Relaxed structures from a DFT study of Ta(NtBu)(NEt2)3 adsorbed on amorphous HfO2 with 6.7 OH per nm²

They can include metastable forms and reference structures, such as a clean host or a free molecule. Learned potentials proposed many of the starting structures, and made any amorphous part.

A slab (C16H67Hf56N4O126Ta), relaxed in r2SCAN+rVV10 with the first 98 atoms held:
270
Lattice="15.2472 0 0 -0.319 15.6743 0 0 0 37" pbc="T T F"
H 7.604 2.005 5
H -0.179 9.842 5
O 8.225 2.324 5.655
O 0.442 10.161 5.655
H 1.45 0.731 6.021
H 4.524 0.803 6.006
H 8.914 8.568 6.021
H 11.988 8.641 6.006
O 8.821 7.727 6.479
O 1.038 15.564 6.479
O 3.826 1.022 6.627
O 11.291 8.86 6.627
H 10.919 1.131 6.691
H 3.136 8.968 6.691
O 7.547 5.319 6.869
O -0.236 13.156 6.869
O 5.129 7.232 7.066
O 12.593 15.069 7.066
Hf 7.816 3.453 7.209
H 10.625 4.383 7.22
Hf 0.033 11.29 7.209
H 2.842 12.22 7.22
O 5.897 3.012 7.3
O 10.089 3.586 7.311
O 13.361 10.85 7.3
O 2.306 11.423 7.311
O 10.721 0.922 7.61
Hf 7.031 7.106 7.559
O 2.938 8.759 7.61
Hf 14.495 14.944 7.559
O 2.511 3.734 7.75
O 9.975 11.571 7.75
O 11.856 6.194 7.916
Hf 10.344 7.409 7.914
O 4.073 14.031 7.916
Hf 2.561 15.247 7.914
Hf 4.123 2.649 7.981
H 1.353 7.215 7.958
Hf 11.587 10.486 7.981
H 8.817 15.052 7.958
O 14.827 1.235 8.287
O 7.044 9.072 8.287
O 0.89 6.638 8.578
O 8.354 14.475 8.578
O 14.596 4.25 8.751
Hf 4.214 7.455 8.782
O 6.813 12.088 8.751
Hf 11.678 15.292 8.782
O 8.764 6.704 8.932
O 0.981 14.541 8.932
Hf 10.463 2.474 9.042
Hf 2.68 10.312 9.042
O 3.262 1.059 9.13
O 8.433 2.797 9.117
Hf 1.417 4.688 9.109
O 10.726 8.896 9.13
O 0.65 10.634 9.117
Hf 8.881 12.526 9.109
Hf 13.088 5.505 9.356
O 3.423 5.713 9.389
O 6.07 6.754 9.431
Hf 5.305 13.342 9.356
O 10.887 13.55 9.389
O 13.534 14.591 9.431
O 11.571 4.074 9.567
O 3.788 11.911 9.567
O 12.37 1.489 9.836
Hf 14.381 2.308 9.78
O 4.587 9.326 9.836
Hf 6.598 10.145 9.78
O 4.514 3.097 9.872
O 11.978 10.934 9.872
O 10.217 0.44 9.973
O 13.995 7.212 9.951
O 2.434 8.277 9.973
O 6.212 15.049 9.951
O 1.076 2.909 10.215
O 8.54 10.746 10.215
O 6.831 4.718 10.661
Hf 7.788 6.702 10.7
Hf 0.68 7.495 10.69
O 14.295 12.555 10.661
Hf 0.005 14.54 10.7
Hf 8.144 15.332 10.69
Hf 4.758 4.939 10.828
Hf 12.222 12.776 10.828
Hf 2.804 2.056 10.92
Hf 10.268 9.893 10.92
O 0.854 5.526 10.956
O 8.318 13.363 10.956
O 11.955 6.266 11.061
O 4.172 14.104 11.061
O 10.081 2.694 11.168
Hf 8.046 3.218 11.179
O 13.575 4.257 11.203
O 2.298 10.531 11.168
Hf 0.263 11.055 11.179
O 5.792 12.095 11.203
O 1.737 0.349 11.337
O 14.596 0.888 11.264
O 7.277 1.348 11.327
O 9.203 8.185 11.337
O 6.816 8.72 11.257
O 14.742 9.183 11.329
O 9.189 5.186 11.549
O 3.049 4.078 11.597
Hf 11.314 4.388 11.631
O 10.511 11.914 11.594
Hf 3.529 12.227 11.636
O 1.408 13.026 11.55
Hf 11.371 0.887 11.747
Hf 3.588 8.727 11.748
O 4.583 6.865 11.792
Hf 13.145 7.806 11.765
O 12.049 14.7 11.792
Hf 5.359 15.643 11.764
O 4.214 1.243 12.162
O 11.673 9.071 12.165
O 9.627 0.078 12.469
O 12.132 2.621 12.495
O 1.842 7.913 12.472
O 4.351 10.459 12.494
Hf 14.95 4.732 12.615
O 14.529 6.726 12.619
Hf 7.171 12.57 12.603
O 6.758 14.57 12.603
O 7.341 6.657 12.726
O 14.809 14.495 12.728
O 5.15 4.567 12.921
O 12.618 12.402 12.912
Hf 0.576 0.929 12.993
Hf 8.038 8.767 12.988
O 2.186 2.274 13.241
O 7.881 3.57 13.244
O 9.646 10.111 13.245
O 7.142 10.603 13.238
O 0.107 11.401 13.24
O 14.928 2.764 13.259
O 10.709 4.827 13.518
O 2.912 12.637 13.532
Hf 3.079 4.213 13.583
Hf 10.545 12.046 13.577
Hf 8.74 5.506 13.749
O 11.812 0.534 13.839
O 1.384 5.273 13.803
Hf 5.469 6.686 13.753
O 4.029 8.378 13.84
O 8.853 13.119 13.78
Hf 0.956 13.346 13.758
Hf 12.937 14.516 13.753
H 7.217 14.991 13.919
O 5.941 1.393 14.016
H 14.988 7.146 13.958
O 13.41 9.209 14.016
Hf 13.132 2.305 14.145
O 13.414 4.487 14.109
O 9.439 7.578 14.072
Hf 5.355 10.151 14.145
O 5.627 12.337 14.084
O 1.664 15.417 14.067
Hf 3.677 1.024 14.167
Hf 11.134 8.855 14.172
O 4.46 14.919 14.31
O 14.251 0.575 14.396
Hf 6.188 3.423 14.38
O 12.234 7.08 14.352
Hf 2.187 7.288 14.382
O 6.47 8.417 14.384
Hf 13.658 11.246 14.367
Hf 9.658 15.115 14.38
O 3.729 5.946 14.624
O 11.202 13.77 14.625
O 4.111 3.031 14.825
O 11.597 10.853 14.792
O 7.59 15.237 14.84
O 6.812 5.373 14.867
O 0.116 7.395 14.873
O 14.278 13.197 14.857
Hf 11.871 5.256 15.098
Hf 4.095 13.11 15.091
O 11.995 3.092 15.72
O 9.755 5.246 15.684
O 4.219 10.949 15.717
O 1.988 13.149 15.709
Hf 6.27 0.314 15.808
Hf 13.706 8.153 15.822
H 7.221 11.721 15.81
H 9.675 11.841 15.941
O 10.105 0.624 15.988
H 11.273 2.505 16.015
O 2.317 8.506 15.967
H 3.498 10.361 16.012
O 6.679 2.447 16.166
H 7.9 10.119 16.23
O 14.142 10.278 16.16
O 4.208 0.862 16.252
O 11.642 8.704 16.265
H 9.327 5.607 16.465
H 1.546 8.573 16.549
H 1.602 13.614 16.457
H 9.331 0.681 16.57
H 4.146 1.744 16.638
O 12.983 6.219 16.642
C 7.75 11.147 16.575
O 5.233 14.06 16.616
H 11.48 9.56 16.686
C 9.075 11.827 16.862
H 7.158 2.614 16.981
H 8.404 7.43 17.015
H 14.593 10.468 16.986
H 6.196 7.216 17.066
H 11.646 11.895 17.076
H 8.89 12.889 17.099
H 5.808 8.938 17.152
O 7.392 0.412 17.489
H 13.358 5.876 17.454
O 14.796 8.252 17.53
H 7.117 11.107 17.467
H 5.531 13.771 17.482
C 5.807 8.003 17.717
H 9.818 7.92 17.899
N 9.856 11.175 17.896
C 8.799 7.539 18.038
H 4.769 7.757 17.953
H 7.291 15.336 18.045
H 15.063 7.504 18.065
C 11.17 11.811 18.064
H 10.575 13.911 18.112
H 9.702 5.577 18.388
H 7.943 5.596 18.575
C 8.855 6.176 18.736
H 11.802 11.152 18.667
H 7.128 13.189 18.65
C 11.129 13.19 18.716
N 8.019 8.53 18.773
H 12.143 13.581 18.835
C 6.625 8.153 18.995
H 5.341 11.422 19.087
H 11.315 8.705 19.181
Ta 8.989 10.151 19.416
H 6.577 7.214 19.565
H 6.179 8.922 19.627
H 10.663 13.13 19.703
C 7.115 13.439 19.716
H 8.98 6.315 19.811
H 6.382 14.23 19.903
H 8.108 13.814 19.975
C 5.385 11.684 20.148
C 11.508 8.938 20.239
H 12.46 9.487 20.233
N 7.753 11.155 20.22
H 4.637 12.455 20.35
H 12.418 6.999 20.504
C 6.791 12.173 20.525
N 10.429 9.797 20.727
H 5.127 10.795 20.725
C 11.684 7.633 21.006
H 10.74 7.09 21.069
H 11.813 11.94 21.709
H 12.041 7.81 22.022
C 6.842 12.496 22.022
C 10.553 10.228 22.114
H 12.714 10.513 22.237
H 9.655 10.8 22.348
H 7.835 12.856 22.295
H 6.109 13.264 22.283
C 11.79 11.077 22.378
H 6.631 11.598 22.604
H 10.556 9.359 22.786
H 11.784 11.441 23.407

A slab (C16H67Hf56N4O126Ta), relaxed in r2SCAN+rVV10 with the first 98 atoms held:
270
Lattice="15.2472 0 0 -0.319 15.6743 0 0 0 37" pbc="T T F"
H 7.604 2.005 5
H -0.179 9.842 5
O 8.225 2.324 5.655
O 0.442 10.161 5.655
H 1.45 0.731 6.021
H 4.524 0.803 6.006
H 8.914 8.568 6.021
H 11.988 8.641 6.006
O 8.821 7.727 6.479
O 1.038 15.564 6.479
O 3.826 1.022 6.627
O 11.291 8.86 6.627
H 10.919 1.131 6.691
H 3.136 8.968 6.691
O 7.547 5.319 6.869
O -0.236 13.156 6.869
O 5.129 7.232 7.066
O 12.593 15.069 7.066
Hf 7.816 3.453 7.209
H 10.625 4.383 7.22
Hf 0.033 11.29 7.209
H 2.842 12.22 7.22
O 5.897 3.012 7.3
O 10.089 3.586 7.311
O 13.361 10.85 7.3
O 2.306 11.423 7.311
O 10.721 0.922 7.61
Hf 7.031 7.106 7.559
O 2.938 8.759 7.61
Hf 14.495 14.944 7.559
O 2.511 3.734 7.75
O 9.975 11.571 7.75
O 11.856 6.194 7.916
Hf 10.344 7.409 7.914
O 4.073 14.031 7.916
Hf 2.561 15.247 7.914
Hf 4.123 2.649 7.981
H 1.353 7.215 7.958
Hf 11.587 10.486 7.981
H 8.817 15.052 7.958
O 14.827 1.235 8.287
O 7.044 9.072 8.287
O 0.89 6.638 8.578
O 8.354 14.475 8.578
O 14.596 4.25 8.751
Hf 4.214 7.455 8.782
O 6.813 12.088 8.751
Hf 11.678 15.292 8.782
O 8.764 6.704 8.932
O 0.981 14.541 8.932
Hf 10.463 2.474 9.042
Hf 2.68 10.312 9.042
O 3.262 1.059 9.13
O 8.433 2.797 9.117
Hf 1.417 4.688 9.109
O 10.726 8.896 9.13
O 0.65 10.634 9.117
Hf 8.881 12.526 9.109
Hf 13.088 5.505 9.356
O 3.423 5.713 9.389
O 6.07 6.754 9.431
Hf 5.305 13.342 9.356
O 10.887 13.55 9.389
O 13.534 14.591 9.431
O 11.571 4.074 9.567
O 3.788 11.911 9.567
O 12.37 1.489 9.836
Hf 14.381 2.308 9.78
O 4.587 9.326 9.836
Hf 6.598 10.145 9.78
O 4.514 3.097 9.872
O 11.978 10.934 9.872
O 10.217 0.44 9.973
O 13.995 7.212 9.951
O 2.434 8.277 9.973
O 6.212 15.049 9.951
O 1.076 2.909 10.215
O 8.54 10.746 10.215
O 6.831 4.718 10.661
Hf 7.788 6.702 10.7
Hf 0.68 7.495 10.69
O 14.295 12.555 10.661
Hf 0.005 14.54 10.7
Hf 8.144 15.332 10.69
Hf 4.758 4.939 10.828
Hf 12.222 12.776 10.828
Hf 2.804 2.056 10.92
Hf 10.268 9.893 10.92
O 0.854 5.526 10.956
O 8.318 13.363 10.956
O 11.955 6.266 11.061
O 4.172 14.104 11.061
O 10.081 2.694 11.168
Hf 8.046 3.218 11.179
O 13.575 4.257 11.203
O 2.298 10.531 11.168
Hf 0.263 11.055 11.179
O 5.792 12.095 11.203
O 1.735 0.348 11.336
O 14.587 0.889 11.267
O 7.287 1.344 11.339
O 9.209 8.183 11.341
O 6.822 8.708 11.254
O 14.741 9.184 11.33
O 1.403 13.027 11.543
O 3.047 4.085 11.595
Hf 11.305 4.393 11.634
O 9.193 5.186 11.555
O 10.513 11.913 11.598
Hf 3.525 12.232 11.646
Hf 11.392 0.891 11.735
Hf 3.59 8.726 11.745
O 4.589 6.859 11.797
Hf 13.142 7.806 11.762
O 12.056 14.697 11.787
Hf 5.359 15.618 11.807
O 4.237 1.269 12.137
O 11.678 9.08 12.165
O 9.651 0.067 12.468
O 12.134 2.627 12.491
O 1.845 7.911 12.468
O 4.357 10.454 12.485
Hf 14.956 4.735 12.608
O 14.537 6.732 12.607
Hf 7.174 12.567 12.599
O 6.809 14.581 12.627
O 7.349 6.651 12.734
O 14.814 14.494 12.729
O 5.157 4.553 12.919
O 12.615 12.402 12.923
Hf 0.566 0.932 12.986
Hf 8.044 8.761 12.99
O 2.183 2.276 13.212
O 7.893 3.56 13.246
O 7.152 10.594 13.223
O 0.1 11.409 13.247
O 14.933 2.77 13.258
O 9.653 10.113 13.25
O 10.697 4.799 13.536
O 2.912 12.638 13.524
Hf 3.085 4.213 13.58
Hf 10.549 12.05 13.581
O 11.839 0.535 13.823
O 1.391 5.271 13.802
Hf 8.737 5.501 13.764
Hf 5.474 6.679 13.754
O 4.032 8.373 13.837
O 8.859 13.108 13.802
Hf 0.986 13.344 13.756
Hf 12.955 14.52 13.753
H 15.001 7.157 13.924
O 5.953 1.367 14.007
O 13.399 9.233 14.021
H 7.268 15.004 13.954
Hf 3.652 1.012 14.116
Hf 13.138 2.317 14.14
O 13.419 4.498 14.096
O 9.449 7.58 14.076
Hf 5.359 10.156 14.135
O 5.654 12.327 14.081
O 4.443 14.921 14.147
O 1.651 15.425 14.062
Hf 11.14 8.863 14.172
O 12.243 7.083 14.324
O 14.259 0.583 14.402
Hf 6.192 3.388 14.361
Hf 2.198 7.287 14.377
O 6.47 8.412 14.39
Hf 13.658 11.267 14.38
Hf 9.682 15.148 14.356
O 3.738 5.938 14.623
O 11.203 13.794 14.63
O 4.112 3.016 14.814
O 0.126 7.408 14.842
O 11.572 10.877 14.839
O 6.814 5.344 14.867
O 14.275 13.208 14.87
O 7.628 15.257 14.888
Hf 11.88 5.265 15.091
Hf 4.147 13.132 15.131
H 7.327 11.4 15.635
O 11.998 3.102 15.71
O 9.771 5.304 15.717
O 4.222 10.95 15.703
O 2.02 13.179 15.708
Hf 6.17 0.194 15.757
O 10.126 0.863 15.841
Hf 13.728 8.154 15.805
H 11.26 2.497 15.942
O 2.32 8.498 15.965
H 3.483 10.376 15.981
O 4.159 0.845 16.201
H 9.274 1.084 16.229
O 6.714 2.389 16.171
O 14.136 10.282 16.173
H 9.214 12.915 16.218
O 11.668 8.714 16.262
H 4.123 1.754 16.525
H 9.391 5.787 16.456
H 1.545 8.565 16.542
H 8.694 10.673 16.47
H 1.641 13.655 16.451
O 5.257 14.069 16.491
O 13.003 6.23 16.624
H 11.628 9.609 16.619
H 7.116 9.917 16.614
C 7.624 10.883 16.552
H 7.088 13.529 16.906
H 6.853 2.831 17.012
H 14.624 10.457 16.981
C 9.105 13.321 17.227
H 9.289 14.399 17.184
H 13.292 5.952 17.493
O 14.851 8.241 17.493
O 7.17 0.149 17.64
N 7.689 13.149 17.65
C 7.279 11.725 17.769
H 11.114 12.902 17.809
H 7.681 0.926 17.884
H 6.196 11.732 17.909
H -0.1 7.474 17.986
H 10.004 11.582 18.169
C 10.106 12.669 18.157
H 4.377 15.533 18.431
H 9.799 1.771 18.506
H 3.784 2.152 18.746
H 7.723 11.314 18.674
H 5.558 2.18 18.822
H 11.057 15.565 18.945
H 9.994 13.045 19.175
C 4.653 1.819 19.319
C 4.678 0.297 19.43
Ta 7.084 14.521 19.386
C 9.661 1.927 19.58
H 8.651 2.305 19.769
H 10.378 2.687 19.901
N 8.567 15.343 19.896
H 3.415 15.634 19.881
C 11.276 0.068 20.017
H 5.134 12.607 20.085
N 5.485 15.451 20.191
C 9.878 0.609 20.337
H 12.045 0.781 20.324
H 4.601 2.297 20.299
H 6.069 11.147 20.342
H 9.054 10.978 20.429
H 11.132 14.801 20.543
C 5.889 12.155 20.742
N 7.095 12.978 20.665
C 8.644 11.144 21.427
H 8.981 13.27 21.443
C 5.835 0.191 21.593
H 7.849 10.414 21.594
C 8.15 12.579 21.59
H 6.142 1.245 21.684
C 9.736 0.845 21.845
H 3.752 0.706 22.008
H 8.746 1.246 22.072
H 4.32 11.559 22.1
C 5.303 12.031 22.145
H 6.295 15.281 22.09
H 10.49 1.552 22.201
H 9.435 10.94 22.151
H 3.806 14.668 22.199
C 4.517 0.003 22.34
H 9.538 15.581 22.388
H 7.81 12.717 22.627
H 5.195 13.012 22.608
H 5.933 11.419 22.793
H 4.671 0.165 23.409

A slab (C16H67Hf56N4O126Ta), relaxed in r2SCAN+rVV10 with the first 98 atoms held:
270
Lattice="15.2472 0 0 -0.319 15.6743 0 0 0 37" pbc="T T F"
H 7.604 2.005 5
H -0.179 9.842 5
O 8.225 2.324 5.655
O 0.442 10.161 5.655
H 1.45 0.731 6.021
H 4.524 0.803 6.006
H 8.914 8.568 6.021
H 11.988 8.641 6.006
O 8.821 7.727 6.479
O 1.038 15.564 6.479
O 3.826 1.022 6.627
O 11.291 8.86 6.627
H 10.919 1.131 6.691
H 3.136 8.968 6.691
O 7.547 5.319 6.869
O -0.236 13.156 6.869
O 5.129 7.232 7.066
O 12.593 15.069 7.066
Hf 7.816 3.453 7.209
H 10.625 4.383 7.22
Hf 0.033 11.29 7.209
H 2.842 12.22 7.22
O 5.897 3.012 7.3
O 10.089 3.586 7.311
O 13.361 10.85 7.3
O 2.306 11.423 7.311
O 10.721 0.922 7.61
Hf 7.031 7.106 7.559
O 2.938 8.759 7.61
Hf 14.495 14.944 7.559
O 2.511 3.734 7.75
O 9.975 11.571 7.75
O 11.856 6.194 7.916
Hf 10.344 7.409 7.914
O 4.073 14.031 7.916
Hf 2.561 15.247 7.914
Hf 4.123 2.649 7.981
H 1.353 7.215 7.958
Hf 11.587 10.486 7.981
H 8.817 15.052 7.958
O 14.827 1.235 8.287
O 7.044 9.072 8.287
O 0.89 6.638 8.578
O 8.354 14.475 8.578
O 14.596 4.25 8.751
Hf 4.214 7.455 8.782
O 6.813 12.088 8.751
Hf 11.678 15.292 8.782
O 8.764 6.704 8.932
O 0.981 14.541 8.932
Hf 10.463 2.474 9.042
Hf 2.68 10.312 9.042
O 3.262 1.059 9.13
O 8.433 2.797 9.117
Hf 1.417 4.688 9.109
O 10.726 8.896 9.13
O 0.65 10.634 9.117
Hf 8.881 12.526 9.109
Hf 13.088 5.505 9.356
O 3.423 5.713 9.389
O 6.07 6.754 9.431
Hf 5.305 13.342 9.356
O 10.887 13.55 9.389
O 13.534 14.591 9.431
O 11.571 4.074 9.567
O 3.788 11.911 9.567
O 12.37 1.489 9.836
Hf 14.381 2.308 9.78
O 4.587 9.326 9.836
Hf 6.598 10.145 9.78
O 4.514 3.097 9.872
O 11.978 10.934 9.872
O 10.217 0.44 9.973
O 13.995 7.212 9.951
O 2.434 8.277 9.973
O 6.212 15.049 9.951
O 1.076 2.909 10.215
O 8.54 10.746 10.215
O 6.831 4.718 10.661
Hf 7.788 6.702 10.7
Hf 0.68 7.495 10.69
O 14.295 12.555 10.661
Hf 0.005 14.54 10.7
Hf 8.144 15.332 10.69
Hf 4.758 4.939 10.828
Hf 12.222 12.776 10.828
Hf 2.804 2.056 10.92
Hf 10.268 9.893 10.92
O 0.854 5.526 10.956
O 8.318 13.363 10.956
O 11.955 6.266 11.061
O 4.172 14.104 11.061
O 10.081 2.694 11.168
Hf 8.046 3.218 11.179
O 13.575 4.257 11.203
O 2.298 10.531 11.168
Hf 0.263 11.055 11.179
O 5.792 12.095 11.203
O 1.738 0.348 11.34
O 14.598 0.89 11.265
O 7.278 1.346 11.328
O 9.207 8.182 11.337
O 6.818 8.71 11.253
O 14.744 9.182 11.331
O 1.404 13.019 11.541
O 3.047 4.079 11.595
Hf 11.309 4.39 11.634
O 9.191 5.184 11.553
O 10.511 11.916 11.594
Hf 3.526 12.231 11.634
Hf 11.37 0.888 11.748
Hf 3.594 8.729 11.746
O 4.587 6.862 11.794
Hf 13.144 7.801 11.768
O 12.048 14.703 11.79
Hf 5.361 15.644 11.762
O 4.214 1.242 12.158
O 11.684 9.081 12.162
O 9.619 0.076 12.471
O 12.136 2.623 12.487
O 1.849 7.912 12.469
O 4.35 10.465 12.5
Hf 14.956 4.729 12.61
O 14.543 6.729 12.61
Hf 7.164 12.569 12.61
O 6.744 14.562 12.613
O 7.348 6.654 12.73
O 14.808 14.498 12.728
O 5.156 4.559 12.918
O 12.614 12.4 12.915
Hf 0.576 0.929 12.996
Hf 8.043 8.762 12.986
O 2.188 2.275 13.239
O 7.888 3.557 13.245
O 9.652 10.109 13.231
O 7.142 10.597 13.213
O 0.102 11.408 13.243
O 14.931 2.765 13.262
O 10.697 4.796 13.533
O 2.949 12.708 13.504
Hf 3.084 4.213 13.579
Hf 10.546 12.048 13.578
Hf 0.974 13.343 13.741
O 11.805 0.544 13.838
O 1.392 5.277 13.799
Hf 8.736 5.501 13.76
Hf 5.476 6.676 13.753
O 4.034 8.373 13.836
O 8.846 13.099 13.799
Hf 12.937 14.525 13.753
H 15.008 7.152 13.926
O 5.933 1.359 14.019
O 13.412 9.233 14.02
H 7.191 14.95 13.954
Hf 13.129 2.312 14.141
O 13.415 4.496 14.094
O 9.449 7.58 14.069
Hf 5.364 10.152 14.142
O 1.663 15.417 14.076
Hf 3.678 1.02 14.162
Hf 11.138 8.861 14.164
O 5.665 12.322 14.162
O 12.246 7.086 14.303
O 14.246 0.582 14.395
Hf 6.194 3.391 14.38
Hf 2.2 7.292 14.373
O 6.472 8.412 14.389
Hf 13.655 11.271 14.377
O 4.443 14.91 14.355
Hf 9.64 15.12 14.377
O 3.736 5.944 14.628
O 11.19 13.785 14.608
O 4.12 3.033 14.817
O 0.134 7.408 14.845
O 11.578 10.868 14.821
O 6.818 5.352 14.86
O 14.263 13.211 14.862
O 7.56 15.177 14.878
Hf 11.88 5.276 15.084
Hf 4.094 13.094 15.142
H 8.171 11.146 15.469
O 1.95 13.012 15.649
O 11.997 3.111 15.715
O 9.774 5.314 15.711
O 4.149 10.903 15.669
Hf 6.214 0.248 15.834
Hf 13.737 8.167 15.801
H 3.403 10.301 15.875
O 10.067 0.664 15.957
H 11.266 2.532 16.003
O 2.322 8.538 15.953
O 6.662 2.403 16.168
O 14.131 10.294 16.176
O 4.203 0.924 16.251
O 11.673 8.71 16.254
H 9.065 9.957 16.444
C 8.198 10.627 16.43
H 9.293 0.7 16.542
H 9.387 5.788 16.452
H 1.538 8.602 16.52
H 7.308 9.999 16.513
H 9.414 13.103 16.488
H 1.546 13.298 16.472
H 4.185 1.83 16.581
O 13.011 6.243 16.612
H 11.626 9.604 16.613
H 7.111 12.986 16.618
O 5.097 14.006 16.748
H 7.163 2.573 16.969
H 14.623 10.48 16.981
H 2.967 14.841 17.218
H 10.405 11.894 17.296
C 9.504 12.506 17.398
O 7.375 0.357 17.485
H 13.296 5.961 17.483
O 14.876 8.256 17.483
N 7.066 12.506 17.516
H 5.84 9.233 17.607
C 8.253 11.638 17.58
H 4.385 8.265 17.836
H 3.79 10.613 17.943
H 7.284 15.207 17.924
H -0.071 7.478 17.958
H 1.689 11.235 18.019
H 1.528 14.369 18.112
H 9.648 13.191 18.236
C 2.604 14.571 18.204
C 5.074 8.953 18.33
H 0.551 12.557 18.317
Ta 5.34 12.984 18.508
H 2.488 0.949 18.71
N 3.3 13.381 18.709
C 4.301 10.177 18.801
C 1.266 11.879 18.792
H 9.267 10.316 18.941
C 8.341 10.894 18.904
H 7.504 10.209 19.022
C 3.096 0.125 19.09
H 4.139 0.442 19.08
H 5.559 8.421 19.151
H 8.078 13.942 19.343
N 5.097 11.236 19.43
H 3.507 9.859 19.489
H 0.698 11.251 19.484
C 2.37 12.622 19.553
H 8.342 11.589 19.745
N 6.113 14.012 20.004
H 2.932 11.902 20.138
H 7.635 15.464 20.096
H 2.479 15.607 20.124
C 7.528 14.376 20.176
H 1.893 13.304 20.275
H 5.662 0.897 20.502
H 6.085 9.887 20.703
C 5.596 10.868 20.758
H 4.242 14.265 20.877
H 6.367 11.581 21.041
C 5.279 14.493 21.119
C 5.746 0.307 21.415
C 8.153 13.906 21.485
H 9.216 14.152 21.479
H 3.731 10.126 21.632
H 8.06 12.826 21.613
H 6.704 0.543 21.88
C 4.536 10.828 21.856
H 4.097 11.813 22.016
H 5.526 13.918 22.021
H 4.959 0.623 22.101
H 7.709 14.388 22.357
H 4.998 10.506 22.792

The free adsorbate (C16H39N4Ta), relaxed in r2SCAN+rVV10:
60
C16H39N4Ta
Ta 0.069 -0.033 -0.129
C -1.95 -1.403 3.052
C -2.195 -0.191 2.143
C -3.559 -0.329 1.455
C -2.172 1.089 2.988
N -1.166 -0.119 1.146
H -1.968 -2.326 2.471
H -2.717 -1.467 3.827
H -0.974 -1.322 3.534
H -4.365 -0.373 2.191
H -3.588 -1.238 0.852
H -3.733 0.523 0.795
H -2.361 1.961 2.36
H -1.195 1.212 3.458
H -2.935 1.053 3.77
C -0.745 3.997 -1.259
C -0.379 3.051 -0.122
N 0.397 1.89 -0.544
C 1.666 2.196 -1.195
C 2.637 2.998 -0.335
H -1.268 3.462 -2.055
H 0.134 4.477 -1.694
H -1.399 4.789 -0.89
H -1.29 2.673 0.343
H 0.156 3.613 0.657
H 1.497 2.715 -2.149
H 2.151 1.247 -1.464
H 2.255 3.998 -0.128
H 3.596 3.108 -0.844
H 2.804 2.491 0.618
C 4.086 -0.74 -0.237
C 2.704 -1.369 -0.396
N 1.719 -0.909 0.579
C 1.957 -1.355 1.947
C 1.63 -2.827 2.174
H 4.751 -1.075 -1.036
H 4.546 -1.018 0.712
H 4.022 0.349 -0.271
H 2.794 -2.464 -0.369
H 2.325 -1.143 -1.402
H 3 -1.161 2.232
H 1.339 -0.744 2.607
H 2.242 -3.481 1.551
H 1.805 -3.104 3.216
H 0.581 -3.015 1.938
C -1.478 -3.068 -0.793
C -1.582 -2.031 -1.898
N -0.568 -0.99 -1.774
C -0.14 -0.448 -3.058
C -1.215 0.357 -3.779
H -2.256 -3.828 -0.9
H -1.592 -2.595 0.184
H -0.503 -3.559 -0.819
H -2.594 -1.603 -1.904
H -1.452 -2.529 -2.869
H 0.734 0.198 -2.903
H 0.204 -1.27 -3.705
H -0.836 0.762 -4.72
H -2.084 -0.263 -4.005
H -1.543 1.186 -3.149
